Relaxed crystal structures

Cd7SnP16 (P1), relaxed in r2SCANh:
{"group": "P1", "cell": {"a": 10.022, "b": 7.593, "c": 7.42, "alpha": 93.44, "beta": 92.21, "gamma": 90.3}, "sites": [["Sn", "1a", 0.1745, 0.5885, 0.528], ["Cd", "1a", 0.1541, 0.0495, 0.9571], ["Cd", "1a", 0.8497, 0.6925, 0.8057], ["Cd", "1a", 0.8515, 0.2169, 0.3075], ["Cd", "1a", 0.6439, 0.1901, 0.7948], ["Cd", "1a", 0.6534, 0.7039, 0.3012], ["Cd", "1a", 0.3394, 0.5503, 0.9292], ["Cd", "1a", 0.3505, 0.0584, 0.4383], ["P", "1a", -0.0059, 0.4172, 0.7366], ["P", "1a", -0.0027, 0.9497, 0.2046], ["P", "1a", 1.0077, 0.4802, 0.2284], ["P", "1a", 0.9936, 0.9557, 0.6874], ["P", "1a", 0.5091, 0.459, 0.679], ["P", "1a", 0.5129, 0.967, 0.1871], ["P", "1a", 0.4992, 0.4392, 0.1941], ["P", "1a", 0.486, 0.9288, 0.7072], ["P", "1a", 0.1166, 0.389, 0.9803], ["P", "1a", 0.1162, 0.925, 0.446], ["P", "1a", 0.8825, 0.7023, 0.1576], ["P", "1a", 0.8705, 0.186, 0.6546], ["P", "1a", 0.6241, 0.2053, 0.1395], ["P", "1a", 0.6181, 0.7025, 0.6467], ["P", "1a", 0.3798, 0.8922, 0.9513], ["P", "1a", 0.3883, 0.3954, 0.4301]]}

PdCd7P16 (P1), relaxed in r2SCANh:
{"group": "P1", "cell": {"a": 9.651, "b": 7.427, "c": 7.58, "alpha": 92.38, "beta": 89.63, "gamma": 92.34}, "sites": [["Pd", "1a", 0.1553, 0.5623, 0.4519], ["Cd", "1a", 0.1528, 0.0517, 0.9502], ["Cd", "1a", 0.8436, 0.6965, 0.8035], ["Cd", "1a", 0.8547, 0.2208, 0.3023], ["Cd", "1a", 0.6551, 0.2123, 0.8016], ["Cd", "1a", 0.6495, 0.6973, 0.303], ["Cd", "1a", 0.3543, 0.5503, 0.9523], ["Cd", "1a", 0.3438, 0.0173, 0.4485], ["P", "1a", 0.0257, 0.4628, 0.7105], ["P", "1a", -0.0022, 0.945, 0.2122], ["P", "1a", 0.0191, 0.4859, 0.2007], ["P", "1a", 0.9891, 0.9716, 0.686], ["P", "1a", 0.489, 0.4498, 0.6772], ["P", "1a", 0.5108, 0.9605, 0.1831], ["P", "1a", 0.4786, 0.4338, 0.2199], ["P", "1a", 0.4985, 0.9343, 0.7095], ["P", "1a", 0.1226, 0.3949, 0.9538], ["P", "1a", 0.1009, 0.8619, 0.4524], ["P", "1a", 0.8785, 0.7012, 0.1386], ["P", "1a", 0.8896, 0.2218, 0.639], ["P", "1a", 0.6199, 0.2163, 0.1461], ["P", "1a", 0.615, 0.6931, 0.6384], ["P", "1a", 0.381, 0.893, 0.9506], ["P", "1a", 0.35, 0.3711, 0.4494]]}

Cd7InP16 (P1), relaxed in r2SCANh:
{"group": "P1", "cell": {"a": 9.955, "b": 10.889, "c": 10.364, "alpha": 89.49, "beta": 90.34, "gamma": 89.54}, "sites": [["In", "1a", 0.1955, 0.0233, 0.588], ["In", "1a", 0.1475, 0.5442, 0.002], ["Cd", "1a", 0.1567, 0.0524, 0], ["Cd", "1a", 0.1506, 0.5437, 0.4993], ["Cd", "1a", 0.8432, 0.4443, 0.2528], ["Cd", "1a", 0.8375, 0.45, 0.754], ["Cd", "1a", 0.8621, 0.9551, 0.2546], ["Cd", "1a", 0.8555, 0.9497, 0.7468], ["Cd", "1a", 0.6515, 0.2002, -0.0015], ["Cd", "1a", 0.6558, 0.1999, 0.5029], ["Cd", "1a", 0.6479, 0.7007, -0.0026], ["Cd", "1a", 0.6512, 0.6943, 0.4977], ["Cd", "1a", 0.3509, 0.2957, 0.2518], ["Cd", "1a", 0.3481, 0.3014, 0.75], ["Cd", "1a", 0.353, 0.8035, 0.2499], ["Cd", "1a", 0.3319, 0.8231, 0.7404], ["P", "1a", 0.005, 0.3577, 0.0805], ["P", "1a", -0.0067, 0.3703, 0.5751], ["P", "1a", 0.0112, 0.8618, 0.0711], ["P", "1a", 1.0008, 0.8501, 0.5683], ["P", "1a", 0.012, 0.1307, 0.3424], ["P", "1a", 0.9948, 0.141, 0.8263], ["P", "1a", 0.9943, 0.6296, 0.3194], ["P", "1a", 0.989, 0.6332, 0.8266], ["P", "1a", 0.5048, 0.3877, 0.0753], ["P", "1a", 0.5066, 0.3871, 0.5767], ["P", "1a", 0.5149, 0.8907, 0.0772], ["P", "1a", 0.5171, 0.8859, 0.5716], ["P", "1a", 0.5043, 0.1136, 0.3231], ["P", "1a", 0.4953, 0.1132, 0.8226], ["P", "1a", 0.4905, 0.6098, 0.3239], ["P", "1a", 0.4817, 0.621, 0.8223], ["P", "1a", 0.1233, 0.2152, 0.1798], ["P", "1a", 0.1136, 0.2389, 0.6796], ["P", "1a", 0.1229, 0.7185, 0.1726], ["P", "1a", 0.1148, 0.7096, 0.6715], ["P", "1a", 0.8828, 0.2722, 0.422], ["P", "1a", 0.8795, 0.28, 0.926], ["P", "1a", 0.8765, 0.7692, 0.4154], ["P", "1a", 0.8799, 0.7782, 0.9252], ["P", "1a", 0.6315, 0.0312, 0.1727], ["P", "1a", 0.624, 0.0284, 0.6738], ["P", "1a", 0.6177, 0.529, 0.1723], ["P", "1a", 0.6115, 0.5317, 0.6779], ["P", "1a", 0.3789, 0.4673, 0.4224], ["P", "1a", 0.3794, 0.472, 0.9221], ["P", "1a", 0.391, 0.9733, 0.4201], ["P", "1a", 0.3855, 0.9726, 0.9267]]}

Cd7TlP16 (P1), relaxed in r2SCANh:
{"group": "P1", "cell": {"a": 9.983, "b": 10.925, "c": 10.376, "alpha": 89.54, "beta": 90.53, "gamma": 90.01}, "sites": [["Tl", "1a", 0.2087, 0.0255, 0.606], ["Tl", "1a", 0.1508, 0.5464, 0.0016], ["Cd", "1a", 0.1565, 0.0545, -0.001], ["Cd", "1a", 0.151, 0.5465, 0.4998], ["Cd", "1a", 0.8446, 0.4455, 0.2544], ["Cd", "1a", 0.8385, 0.45, 0.7553], ["Cd", "1a", 0.8616, 0.9567, 0.2548], ["Cd", "1a", 0.8573, 0.9526, 0.7443], ["Cd", "1a", 0.6502, 0.1985, 0.9982], ["Cd", "1a", 0.6561, 0.1987, 0.5008], ["Cd", "1a", 0.6525, 0.7009, 1.0009], ["Cd", "1a", 0.652, 0.6943, 0.4981], ["Cd", "1a", 0.3506, 0.2934, 0.2519], ["Cd", "1a", 0.351, 0.3007, 0.7487], ["Cd", "1a", 0.3549, 0.8017, 0.249], ["Cd", "1a", 0.3447, 0.8039, 0.7442], ["P", "1a", 0.0026, 0.3577, 0.0823], ["P", "1a", 0.9916, 0.3741, 0.5751], ["P", "1a", 0.0112, 0.8644, 0.0719], ["P", "1a", 1.0019, 0.8526, 0.5673], ["P", "1a", 0.011, 0.1324, 0.3426], ["P", "1a", 0.9943, 0.1462, 0.8259], ["P", "1a", 0.9943, 0.6328, 0.3202], ["P", "1a", 0.9872, 0.6368, 0.8251], ["P", "1a", 0.508, 0.3867, 0.0775], ["P", "1a", 0.5071, 0.3859, 0.5749], ["P", "1a", 0.5134, 0.8887, 0.0741], ["P", "1a", 0.5169, 0.8842, 0.5707], ["P", "1a", 0.5049, 0.1107, 0.3207], ["P", "1a", 0.4941, 0.1108, 0.8209], ["P", "1a", 0.4905, 0.6089, 0.3244], ["P", "1a", 0.49, 0.6154, 0.8253], ["P", "1a", 0.121, 0.2159, 0.1796], ["P", "1a", 0.1119, 0.2511, 0.6862], ["P", "1a", 0.1218, 0.7237, 0.1749], ["P", "1a", 0.1143, 0.7137, 0.6716], ["P", "1a", 0.8828, 0.2732, 0.4217], ["P", "1a", 0.8772, 0.2806, 0.9278], ["P", "1a", 0.8763, 0.7707, 0.4161], ["P", "1a", 0.8807, 0.781, 0.9241], ["P", "1a", 0.6307, 0.0291, 0.17], ["P", "1a", 0.6238, 0.0276, 0.6732], ["P", "1a", 0.6195, 0.5294, 0.1747], ["P", "1a", 0.614, 0.5298, 0.6761], ["P", "1a", 0.3782, 0.4664, 0.4224], ["P", "1a", 0.3848, 0.4674, 0.9231], ["P", "1a", 0.3925, 0.9705, 0.4174], ["P", "1a", 0.3833, 0.9695, 0.9232]]}

Cd7GaP16 (P1), relaxed in r2SCANh:
{"group": "P1", "cell": {"a": 9.853, "b": 10.826, "c": 10.354, "alpha": 89.88, "beta": 89.45, "gamma": 89.6}, "sites": [["Ga", "1a", 0.2046, 0.0091, 0.6042], ["Ga", "1a", 0.1432, 0.5441, -0.0031], ["Cd", "1a", 0.1558, 0.0522, -0.0024], ["Cd", "1a", 0.1496, 0.5398, 0.4961], ["Cd", "1a", 0.8422, 0.4448, 0.2482], ["Cd", "1a", 0.8414, 0.4479, 0.7491], ["Cd", "1a", 0.8605, 0.954, 0.2513], ["Cd", "1a", 0.8555, 0.945, 0.7469], ["Cd", "1a", 0.6512, 0.201, 1.0009], ["Cd", "1a", 0.6553, 0.1976, 0.5009], ["Cd", "1a", 0.6478, 0.6994, 0.9978], ["Cd", "1a", 0.6572, 0.6946, 0.4986], ["Cd", "1a", 0.3471, 0.2977, 0.2548], ["Cd", "1a", 0.3416, 0.2979, 0.7486], ["Cd", "1a", 0.349, 0.8, 0.2516], ["Cd", "1a", 0.3378, 0.8164, 0.7457], ["P", "1a", 0.0092, 0.3672, 0.0703], ["P", "1a", 0.9973, 0.3613, 0.57], ["P", "1a", 0.0135, 0.8566, 0.0685], ["P", "1a", 1.0144, 0.8528, 0.5707], ["P", "1a", 0.0106, 0.1327, 0.3281], ["P", "1a", 0.9947, 0.1364, 0.8237], ["P", "1a", 0.996, 0.6276, 0.3173], ["P", "1a", 0.9986, 0.6268, 0.8291], ["P", "1a", 0.4965, 0.3885, 0.0732], ["P", "1a", 0.5075, 0.3862, 0.5783], ["P", "1a", 0.5129, 0.8902, 0.0786], ["P", "1a", 0.5151, 0.8842, 0.571], ["P", "1a", 0.4937, 0.1128, 0.3289], ["P", "1a", 0.4972, 0.1131, 0.8234], ["P", "1a", 0.4945, 0.6108, 0.3259], ["P", "1a", 0.4796, 0.619, 0.8262], ["P", "1a", 0.1236, 0.2218, 0.1703], ["P", "1a", 0.1158, 0.2194, 0.6654], ["P", "1a", 0.1251, 0.708, 0.1619], ["P", "1a", 0.1227, 0.7061, 0.6702], ["P", "1a", 0.8814, 0.2721, 0.4149], ["P", "1a", 0.8818, 0.2813, 0.9215], ["P", "1a", 0.8861, 0.7733, 0.4172], ["P", "1a", 0.8824, 0.7727, 0.9234], ["P", "1a", 0.626, 0.0317, 0.1772], ["P", "1a", 0.6254, 0.0267, 0.6719], ["P", "1a", 0.6156, 0.5275, 0.1686], ["P", "1a", 0.6126, 0.5312, 0.6796], ["P", "1a", 0.3824, 0.4677, 0.425], ["P", "1a", 0.3659, 0.4725, 0.9232], ["P", "1a", 0.3788, 0.9706, 0.428], ["P", "1a", 0.3865, 0.9715, 0.9275]]}

Cd8GaP15 (P1), relaxed in r2SCANh:
{"group": "P1", "cell": {"a": 9.993, "b": 7.445, "c": 7.596, "alpha": 92.36, "beta": 89.63, "gamma": 93.35}, "sites": [["Cd", "1a", 0.152, 0.5503, 0.4498], ["Cd", "1a", 0.1697, 0.0395, 0.9538], ["Cd", "1a", 0.8418, 0.7056, 0.8066], ["Cd", "1a", 0.8435, 0.1927, 0.3064], ["Cd", "1a", 0.6506, 0.1868, 0.8053], ["Cd", "1a", 0.6524, 0.7023, 0.3118], ["Cd", "1a", 0.3587, 0.4788, 0.9547], ["Cd", "1a", 0.3488, 0.0345, 0.455], ["P", "1a", -0.01, 0.4557, 0.6965], ["P", "1a", 0.0062, 0.9456, 0.2172], ["P", "1a", 0.9844, 0.4728, 0.1992], ["P", "1a", 0.9965, 0.971, 0.6949], ["P", "1a", 0.5079, 0.4426, 0.6816], ["P", "1a", 0.4974, 0.9383, 0.1917], ["P", "1a", 0.5012, 0.4211, 0.2199], ["P", "1a", 0.4838, 0.9178, 0.7201], ["Ga", "1a", 0.0954, 0.3835, 0.9511], ["P", "1a", 0.1131, 0.8966, 0.4565], ["P", "1a", 0.8729, 0.7066, 0.1469], ["P", "1a", 0.8768, 0.2009, 0.6439], ["P", "1a", 0.6172, 0.185, 0.1478], ["P", "1a", 0.6163, 0.6996, 0.65], ["P", "1a", 0.3727, 0.8509, 0.9573], ["P", "1a", 0.3765, 0.3815, 0.4527]]}

Cd7AlP16 (P1), relaxed in r2SCANh:
{"group": "P1", "cell": {"a": 9.845, "b": 10.797, "c": 10.326, "alpha": 89.32, "beta": 89.77, "gamma": 89.19}, "sites": [["Al", "1a", 0.1611, 0.0322, 0.5374], ["Al", "1a", 0.1444, 0.5422, -0.0017], ["Cd", "1a", 0.1554, 0.0508, 0.0045], ["Cd", "1a", 0.1522, 0.5437, 0.5011], ["Cd", "1a", 0.8418, 0.4419, 0.2495], ["Cd", "1a", 0.8405, 0.4514, 0.7514], ["Cd", "1a", 0.8596, 0.9492, 0.2523], ["Cd", "1a", 0.8529, 0.9456, 0.7469], ["Cd", "1a", 0.6565, 0.2035, 0.0022], ["Cd", "1a", 0.653, 0.1978, 0.5046], ["Cd", "1a", 0.6401, 0.6981, -0.0124], ["Cd", "1a", 0.646, 0.6994, 0.5026], ["Cd", "1a", 0.3514, 0.3007, 0.2558], ["Cd", "1a", 0.344, 0.298, 0.7501], ["Cd", "1a", 0.3474, 0.8016, 0.2493], ["Cd", "1a", 0.2825, 0.8934, 0.7316], ["P", "1a", 0.0125, 0.3622, 0.0757], ["P", "1a", -0.0008, 0.3635, 0.5745], ["P", "1a", 0.0111, 0.8555, 0.0687], ["P", "1a", 1.0059, 0.8534, 0.5651], ["P", "1a", 0.012, 0.127, 0.3408], ["P", "1a", 0.9973, 0.1325, 0.8257], ["P", "1a", 0.9938, 0.6243, 0.3197], ["P", "1a", 1.0001, 0.6293, 0.827], ["P", "1a", 0.4981, 0.3881, 0.0737], ["P", "1a", 0.5083, 0.3878, 0.5794], ["P", "1a", 0.5161, 0.8905, 0.0801], ["P", "1a", 0.4993, 0.8859, 0.5796], ["P", "1a", 0.4966, 0.1144, 0.3277], ["P", "1a", 0.5021, 0.1176, 0.8272], ["P", "1a", 0.4938, 0.6118, 0.3238], ["P", "1a", 0.4658, 0.6252, 0.8179], ["P", "1a", 0.1284, 0.2167, 0.1796], ["P", "1a", 0.1183, 0.2165, 0.6658], ["P", "1a", 0.1229, 0.7056, 0.164], ["P", "1a", 0.1264, 0.7129, 0.6708], ["P", "1a", 0.8824, 0.2705, 0.4236], ["P", "1a", 0.8867, 0.2804, 0.9228], ["P", "1a", 0.8777, 0.7683, 0.4161], ["P", "1a", 0.8801, 0.7721, 0.9229], ["P", "1a", 0.6289, 0.0323, 0.1779], ["P", "1a", 0.6204, 0.0249, 0.6727], ["P", "1a", 0.6161, 0.5284, 0.1672], ["P", "1a", 0.6093, 0.5335, 0.6832], ["P", "1a", 0.3822, 0.4694, 0.4247], ["P", "1a", 0.3665, 0.4745, 0.9225], ["P", "1a", 0.3759, 0.975, 0.4242], ["P", "1a", 0.3888, 0.9808, 0.9339]]}

Cd7InP16 (P1), no spin, relaxed in r2SCANh:
{"group": "P1", "cell": {"a": 9.956, "b": 10.889, "c": 10.364, "alpha": 89.49, "beta": 90.35, "gamma": 89.53}, "sites": [["In", "1a", 0.195, 0.0235, 0.5872], ["In", "1a", 0.1474, 0.5442, 0.002], ["Cd", "1a", 0.1566, 0.0524, 0], ["Cd", "1a", 0.1505, 0.5437, 0.4994], ["Cd", "1a", 0.8431, 0.4443, 0.2528], ["Cd", "1a", 0.8374, 0.45, 0.754], ["Cd", "1a", 0.862, 0.9551, 0.2546], ["Cd", "1a", 0.8553, 0.9497, 0.7468], ["Cd", "1a", 0.6514, 0.2003, -0.0016], ["Cd", "1a", 0.6557, 0.2, 0.5028], ["Cd", "1a", 0.6478, 0.7007, -0.0027], ["Cd", "1a", 0.651, 0.6944, 0.4977], ["Cd", "1a", 0.3508, 0.2957, 0.2517], ["Cd", "1a", 0.348, 0.3014, 0.7499], ["Cd", "1a", 0.3529, 0.8035, 0.2498], ["Cd", "1a", 0.3316, 0.8234, 0.7402], ["P", "1a", 0.0049, 0.3577, 0.0805], ["P", "1a", -0.0067, 0.3703, 0.5751], ["P", "1a", 0.0111, 0.8618, 0.0711], ["P", "1a", 0.0005, 0.8502, 0.5683], ["P", "1a", 0.012, 0.1306, 0.3425], ["P", "1a", 0.9948, 0.141, 0.8263], ["P", "1a", 0.9942, 0.6296, 0.3194], ["P", "1a", -0.0111, 0.6332, 0.8265], ["P", "1a", 0.5047, 0.3878, 0.0753], ["P", "1a", 0.5065, 0.3872, 0.5766], ["P", "1a", 0.5148, 0.8908, 0.0772], ["P", "1a", 0.517, 0.8859, 0.5716], ["P", "1a", 0.5042, 0.1137, 0.323], ["P", "1a", 0.4952, 0.1132, 0.8226], ["P", "1a", 0.4904, 0.6098, 0.3239], ["P", "1a", 0.4815, 0.6212, 0.8222], ["P", "1a", 0.1232, 0.2152, 0.1798], ["P", "1a", 0.1136, 0.2389, 0.6796], ["P", "1a", 0.1228, 0.7185, 0.1726], ["P", "1a", 0.1146, 0.7096, 0.6715], ["P", "1a", 0.8828, 0.2721, 0.422], ["P", "1a", 0.8794, 0.28, 0.9259], ["P", "1a", 0.8763, 0.7692, 0.4153], ["P", "1a", 0.8798, 0.7782, 0.9252], ["P", "1a", 0.6314, 0.0312, 0.1726], ["P", "1a", 0.6239, 0.0285, 0.6738], ["P", "1a", 0.6176, 0.5291, 0.1722], ["P", "1a", 0.6114, 0.5318, 0.6779], ["P", "1a", 0.3788, 0.4673, 0.4224], ["P", "1a", 0.3793, 0.4721, 0.922], ["P", "1a", 0.391, 0.9733, 0.42], ["P", "1a", 0.3854, 0.9727, 0.9266]]}

Cd7InP16 (P1), relaxed in r2SCANh:
{"group": "P1", "cell": {"a": 19.935, "b": 7.552, "c": 7.473, "alpha": 92.98, "beta": 90.8, "gamma": 89.85}, "sites": [["In", "1a", 0.096, 0.6096, 0.551], ["In", "1a", 0.8233, 0.1924, 0.8051], ["Cd", "1a", 0.0768, 0.0483, 0.9539], ["Cd", "1a", 0.1689, 0.5507, 0.9168], ["Cd", "1a", 0.1745, 0.0661, 0.4367], ["Cd", "1a", 0.3262, 0.1926, 0.7869], ["Cd", "1a", 0.3254, 0.7018, 0.2875], ["Cd", "1a", 0.4236, 0.7003, 0.7955], ["Cd", "1a", 0.4246, 0.1973, 0.2943], ["Cd", "1a", 0.5755, 0.0513, 0.9517], ["Cd", "1a", 0.5753, 0.5473, 0.4529], ["Cd", "1a", 0.6711, 0.5546, 0.9572], ["Cd", "1a", 0.6734, 0.0495, 0.4475], ["Cd", "1a", 0.8291, 0.6985, 0.3083], ["Cd", "1a", 0.93, 0.6946, 0.8076], ["Cd", "1a", 0.9282, 0.2255, 0.3047], ["P", "1a", 0.002, 0.4224, 0.7324], ["P", "1a", 0.997, 0.9502, 0.2051], ["P", "1a", 0.5028, 0.435, 0.7094], ["P", "1a", 0.505, 0.9352, 0.2099], ["P", "1a", 0.0055, 0.4814, 0.2289], ["P", "1a", 0.9962, 0.9608, 0.6876], ["P", "1a", 0.497, 0.4613, 0.1854], ["P", "1a", 0.4984, 0.9596, 0.6848], ["P", "1a", 0.2585, 0.4585, 0.6707], ["P", "1a", 0.2548, 0.9658, 0.179], ["P", "1a", 0.7522, 0.4629, 0.6968], ["P", "1a", 0.7557, 0.9626, 0.1925], ["P", "1a", 0.2502, 0.4374, 0.1863], ["P", "1a", 0.2451, 0.9347, 0.7002], ["P", "1a", 0.7459, 0.4418, 0.2176], ["P", "1a", 0.7451, 0.9272, 0.7158], ["P", "1a", 0.058, 0.387, 0.9807], ["P", "1a", 0.0566, 0.9294, 0.4431], ["P", "1a", 0.56, 0.3923, 0.9522], ["P", "1a", 0.5619, 0.8896, 0.4523], ["P", "1a", 0.4415, 0.7026, 0.1407], ["P", "1a", 0.4416, 0.1981, 0.6386], ["P", "1a", 0.9413, 0.6997, 0.1544], ["P", "1a", 0.9363, 0.1987, 0.6544], ["P", "1a", 0.313, 0.2005, 0.1295], ["P", "1a", 0.311, 0.7046, 0.6332], ["P", "1a", 0.8096, 0.2072, 0.1517], ["P", "1a", 0.8123, 0.6971, 0.6542], ["P", "1a", 0.1908, 0.8925, 0.9445], ["P", "1a", 0.1961, 0.4017, 0.4296], ["P", "1a", 0.69, 0.8949, 0.9597], ["P", "1a", 0.6903, 0.3912, 0.456]]}

Cd7TlP16 (P1), relaxed in r2SCANh:
{"group": "P1", "cell": {"a": 20.001, "b": 7.562, "c": 7.495, "alpha": 92.94, "beta": 90.65, "gamma": 90.33}, "sites": [["Tl", "1a", 0.1041, 0.6316, 0.5658], ["Tl", "1a", 0.8268, 0.1939, 0.8063], ["Cd", "1a", 0.0768, 0.0524, 0.9487], ["Cd", "1a", 0.1754, 0.5375, 0.9393], ["Cd", "1a", 0.1762, 0.059, 0.4357], ["Cd", "1a", 0.327, 0.1879, 0.7875], ["Cd", "1a", 0.3274, 0.6986, 0.2931], ["Cd", "1a", 0.4241, 0.6984, 0.7978], ["Cd", "1a", 0.4261, 0.1929, 0.2945], ["Cd", "1a", 0.5758, 0.0517, 0.9511], ["Cd", "1a", 0.5748, 0.5475, 0.4533], ["Cd", "1a", 0.6713, 0.554, 0.9555], ["Cd", "1a", 0.6729, 0.0524, 0.4487], ["Cd", "1a", 0.8287, 0.7013, 0.3043], ["Cd", "1a", 0.9282, 0.7022, 0.8001], ["Cd", "1a", 0.9281, 0.2323, 0.2933], ["P", "1a", 0.0025, 0.4335, 0.7289], ["P", "1a", 0.9951, 0.9556, 0.1965], ["P", "1a", 0.5024, 0.4338, 0.7104], ["P", "1a", 0.506, 0.9332, 0.2108], ["P", "1a", 0.0055, 0.4881, 0.2211], ["P", "1a", 0.9962, 0.9711, 0.6784], ["P", "1a", 0.4971, 0.46, 0.1857], ["P", "1a", 0.4983, 0.9586, 0.6855], ["P", "1a", 0.2589, 0.4529, 0.6755], ["P", "1a", 0.2552, 0.9567, 0.1787], ["P", "1a", 0.7512, 0.4662, 0.6948], ["P", "1a", 0.7542, 0.9636, 0.1929], ["P", "1a", 0.2549, 0.4276, 0.195], ["P", "1a", 0.2451, 0.9287, 0.702], ["P", "1a", 0.7447, 0.4432, 0.2176], ["P", "1a", 0.7436, 0.9292, 0.7146], ["P", "1a", 0.0581, 0.3938, 0.9742], ["P", "1a", 0.0546, 0.9494, 0.4341], ["P", "1a", 0.5596, 0.3922, 0.9521], ["P", "1a", 0.5618, 0.8891, 0.4537], ["P", "1a", 0.4421, 0.7008, 0.1419], ["P", "1a", 0.4416, 0.1954, 0.6384], ["P", "1a", 0.9404, 0.7025, 0.1462], ["P", "1a", 0.9393, 0.2113, 0.6446], ["P", "1a", 0.3149, 0.1896, 0.1294], ["P", "1a", 0.3113, 0.7005, 0.6377], ["P", "1a", 0.8077, 0.2095, 0.1573], ["P", "1a", 0.8103, 0.7019, 0.6501], ["P", "1a", 0.1901, 0.8863, 0.9458], ["P", "1a", 0.1983, 0.3926, 0.4326], ["P", "1a", 0.6893, 0.8953, 0.9589], ["P", "1a", 0.689, 0.3939, 0.4562]]}

Cd7InP16 (P1), relaxed in r2SCANh:
{"group": "P1", "cell": {"a": 9.949, "b": 15.107, "c": 7.482, "alpha": 92.93, "beta": 90.47, "gamma": 90}, "sites": [["In", "1a", 0.196, 0.3078, 0.5647], ["In", "1a", 0.1478, 0.7731, 0.4515], ["Cd", "1a", 0.1551, 0.027, 0.9598], ["Cd", "1a", 0.1512, 0.5213, 0.9375], ["Cd", "1a", 0.8551, 0.345, 0.7949], ["Cd", "1a", 0.8437, 0.8525, 0.8042], ["Cd", "1a", 0.8582, 0.1082, 0.3051], ["Cd", "1a", 0.8403, 0.6016, 0.2936], ["Cd", "1a", 0.6536, 0.0971, 0.7997], ["Cd", "1a", 0.6477, 0.5991, 0.7961], ["Cd", "1a", 0.6531, 0.3496, 0.2923], ["Cd", "1a", 0.651, 0.8518, 0.3025], ["Cd", "1a", 0.3393, 0.2741, 0.9268], ["Cd", "1a", 0.345, 0.7807, 0.9496], ["Cd", "1a", 0.35, 0.0286, 0.4452], ["Cd", "1a", 0.3506, 0.5237, 0.4439], ["P", "1a", 0.0073, 0.209, 0.7241], ["P", "1a", -0.0007, 0.7199, 0.7122], ["P", "1a", 0.995, 0.4741, 0.1925], ["P", "1a", 0.0073, 0.9675, 0.2154], ["P", "1a", 0.0082, 0.2396, 0.2218], ["P", "1a", 0.9937, 0.7301, 0.1808], ["P", "1a", 0.9914, 0.4833, 0.6718], ["P", "1a", 0.9979, 0.9762, 0.6959], ["P", "1a", 0.5167, 0.228, 0.6787], ["P", "1a", 0.5035, 0.7333, 0.6899], ["P", "1a", 0.5082, 0.4835, 0.1821], ["P", "1a", 0.5133, 0.983, 0.188], ["P", "1a", 0.4971, 0.2176, 0.1974], ["P", "1a", 0.4878, 0.7231, 0.2115], ["P", "1a", 0.4943, 0.4661, 0.7073], ["P", "1a", 0.4902, 0.9691, 0.711], ["P", "1a", 0.1151, 0.1937, 0.9751], ["P", "1a", 0.1231, 0.696, 0.9465], ["P", "1a", 0.1139, 0.4618, 0.43], ["P", "1a", 0.122, 0.945, 0.4562], ["P", "1a", 0.8822, 0.3483, 0.1421], ["P", "1a", 0.8803, 0.8515, 0.1482], ["P", "1a", 0.8807, 0.0936, 0.6499], ["P", "1a", 0.8751, 0.6027, 0.6376], ["P", "1a", 0.6286, 0.1015, 0.1421], ["P", "1a", 0.6132, 0.6065, 0.1407], ["P", "1a", 0.6244, 0.35, 0.6382], ["P", "1a", 0.6165, 0.8526, 0.6453], ["P", "1a", 0.3807, 0.4456, 0.9489], ["P", "1a", 0.3823, 0.9492, 0.9553], ["P", "1a", 0.3889, 0.1973, 0.4405], ["P", "1a", 0.3788, 0.6964, 0.4534]]}
